Relaxed structures from a DFT study of Mg in place of one Co atom 0.7 Å below the Si-terminated CoSi2(111) surface

They can include metastable forms, forms that only their symmetry keeps from distorting, and reference structures, such as a clean host or a free molecule. Many lattices were held, and may come from another functional. Learned potentials proposed many of the starting structures, and made any amorphous part.

A slab (15 Co, 1 Mg and 32 Si atoms), relaxed in rev-vdW-DF2 with the first 12 atoms held:
48
Lattice="7.5604 0 0 -3.7802 6.5475 0 0 0 24.3" pbc="T T F"
Si 0 2.183 5.5
Si 3.78 2.183 5.5
Si -1.89 5.456 5.5
Si 1.89 5.456 5.5
Co 1.89 1.091 6.272
Co 5.67 1.091 6.272
Co 0 4.365 6.272
Co 3.78 4.365 6.272
Si 0 0 7.043
Si 3.78 0 7.043
Si -1.89 3.274 7.043
Si 1.89 3.274 7.043
Si 1.89 1.094 8.56
Si 5.67 1.091 8.556
Si 0.002 4.363 8.56
Si 3.777 4.363 8.56
Co -1.89 3.276 9.36
Co 1.89 3.274 9.404
Co -3.778 6.546 9.36
Co -0.002 6.546 9.36
Si -1.89 5.456 10.137
Si -0.008 2.178 10.161
Si 3.787 2.178 10.161
Si 1.89 5.465 10.161
Si -1.891 3.274 11.656
Si 1.89 3.273 11.717
Si -3.78 6.547 11.656
Si -0.001 6.547 11.656
Co -0.026 2.168 12.49
Co 3.805 2.167 12.49
Co -1.891 5.456 12.465
Co 1.89 5.485 12.49
Si 1.89 1.105 13.204
Si 5.67 1.091 13.229
Si 0.011 4.358 13.204
Si 3.768 4.357 13.204
Si -0.052 2.152 14.801
Si 3.83 2.152 14.801
Si -1.891 5.455 14.757
Si 1.89 5.514 14.8
Co 1.889 1.098 15.504
Co 0.006 4.36 15.504
Co 3.773 4.359 15.504
Si 1.889 3.273 16.08
Si -1.891 3.399 16.245
Si -3.672 6.483 16.245
Si -0.11 6.484 16.245
Mg 5.67 1.09 17.488

A slab (15 Co, 1 Mg and 32 Si atoms), relaxed in rev-vdW-DF2 with the first 12 atoms held:
48
Lattice="7.5604 0 0 -3.7802 6.5475 0 0 0 24.3" pbc="T T F"
Si 0 2.183 5.5
Si 3.78 2.183 5.5
Si -1.89 5.456 5.5
Si 1.89 5.456 5.5
Co 1.89 1.091 6.272
Co 5.67 1.091 6.272
Co 0 4.365 6.272
Co 3.78 4.365 6.272
Si 0 0 7.043
Si 3.78 0 7.043
Si -1.89 3.274 7.043
Si 1.89 3.274 7.043
Si 5.67 1.087 8.544
Si 0.004 4.366 8.544
Si 3.777 4.367 8.544
Si 1.89 1.091 8.581
Co -1.89 3.273 9.329
Co 1.891 3.304 9.395
Co 0.026 6.532 9.394
Co 3.754 6.533 9.394
Si 0.008 2.178 10.094
Si 3.773 2.178 10.094
Si -1.89 5.465 10.094
Si 1.89 5.456 10.164
Si -1.89 3.272 11.59
Si 1.891 3.325 11.711
Si 0.046 6.518 11.711
Si 3.733 6.52 11.711
Co 0.001 2.183 12.393
Co 3.782 2.18 12.393
Co -1.892 5.455 12.393
Si 1.89 1.09 13.178
Si 5.672 1.244 13.192
Si -0.134 4.288 13.192
Si 3.914 4.285 13.192
Mg 1.89 5.455 14.212
Si 0.003 2.179 14.738
Si 3.778 2.179 14.738
Si -1.89 5.458 14.738
Co 1.891 1.089 15.501
Co 5.672 1.075 15.513
Co 0.013 4.371 15.513
Co 3.767 4.37 15.513
Si 0.057 0.03 16.121
Si 3.725 0.031 16.122
Si 1.89 3.207 16.121
Si 5.671 3.272 16.161
Si 1.89 5.454 17.226
